Relaxed structures: F-43m ZnTe(110) on Cmcm InI(010)

5 cells of ZnTe(110) on 6 of InI(010), with [1-1-1] along [102]; the film is strained by +4.8% and −0.1% in the plane and −1.8% along its normal. The learned potential PET-MAD placed the film on the substrate, for up to three pairs of terminations. DFT then relaxed up to 6 Å on each side of the interface, with the rest of the substrate held and the rest of the film rigid, and the same atoms of each slab alone.

The strained slab of F-43m ZnTe(110) alone (45 Te and 45 Zn atoms), relaxed in r2SCAN+rVV10:
90
Lattice="9.422 4.8519 0 -9.422 9.7038 0 0 0 30.24" pbc="T T F"
Te 3.117 4.459 6.543
Te -2.536 7.37 6.541
Te 5.002 8.34 6.542
Te -8.19 10.28 6.542
Te -0.651 11.251 6.541
Zn 1.069 3.057 7.261
Zn -4.584 5.968 7.263
Zn 2.952 6.938 7.26
Zn -2.701 9.85 7.261
Zn -0.816 13.73 7.261
Zn 4.418 3.768 8.728
Zn -1.235 6.68 8.727
Zn 6.303 7.65 8.728
Zn -6.887 9.59 8.728
Zn 0.65 10.562 8.728
Te -0.774 4.038 8.807
Te 6.763 5.007 8.807
Te -6.427 6.948 8.808
Te 1.109 7.92 8.806
Te -4.543 10.83 8.808
Te 1.133 0.633 10.89
Zn 0.666 3.276 10.919
Zn 8.204 4.247 10.919
Te 3.016 4.514 10.889
Zn -4.986 6.187 10.919
Zn 2.55 7.157 10.918
Te -2.636 7.426 10.889
Te 4.899 8.395 10.889
Zn -3.102 10.069 10.919
Te -0.752 11.307 10.89
Zn 4.423 3.765 13.008
Te -0.768 4.032 13.007
Te 6.769 5.003 13.007
Zn -1.231 6.676 13.008
Te -6.422 6.943 13.007
Zn 6.307 7.646 13.008
Te 1.116 7.914 13.007
Zn -6.884 9.587 13.008
Zn 0.654 10.557 13.008
Te -4.537 10.825 13.007
Te 1.116 0.636 15.12
Zn 0.654 3.28 15.121
Zn 8.191 4.25 15.121
Te 3 4.517 15.12
Zn -5 6.191 15.121
Zn 2.538 7.161 15.121
Te -2.653 7.428 15.12
Te 4.885 8.399 15.12
Zn -3.115 10.072 15.121
Te -0.768 11.31 15.12
Zn 4.423 3.765 17.234
Te -0.768 4.032 17.232
Te 6.769 5.003 17.232
Zn -1.231 6.676 17.234
Te -6.422 6.943 17.232
Zn 6.307 7.646 17.234
Te 1.116 7.914 17.232
Zn -6.884 9.587 17.234
Zn 0.654 10.557 17.234
Te -4.537 10.825 17.232
Zn 0.665 3.277 19.322
Zn 8.203 4.247 19.322
Zn -4.988 6.188 19.322
Zn 2.549 7.159 19.322
Zn -3.104 10.07 19.322
Te 1.13 0.634 19.351
Te 3.015 4.516 19.351
Te -2.638 7.427 19.351
Te 4.899 8.397 19.351
Te -0.754 11.308 19.351
Te -0.775 4.039 21.434
Te 6.762 5.01 21.434
Te -6.429 6.95 21.434
Te 1.109 7.921 21.434
Te -4.544 10.832 21.434
Zn 4.417 3.77 21.515
Zn -1.236 6.681 21.515
Zn 6.301 7.652 21.515
Zn -6.889 9.592 21.515
Zn 0.648 10.563 21.515
Zn 1.065 3.058 22.979
Zn -4.588 5.97 22.979
Zn 2.949 6.94 22.979
Zn -2.704 9.851 22.979
Zn -0.819 13.733 22.979
Te 3.115 4.459 23.699
Te -2.538 7.37 23.699
Te 5 8.341 23.699
Te -8.191 10.281 23.699
Te -0.653 11.252 23.699
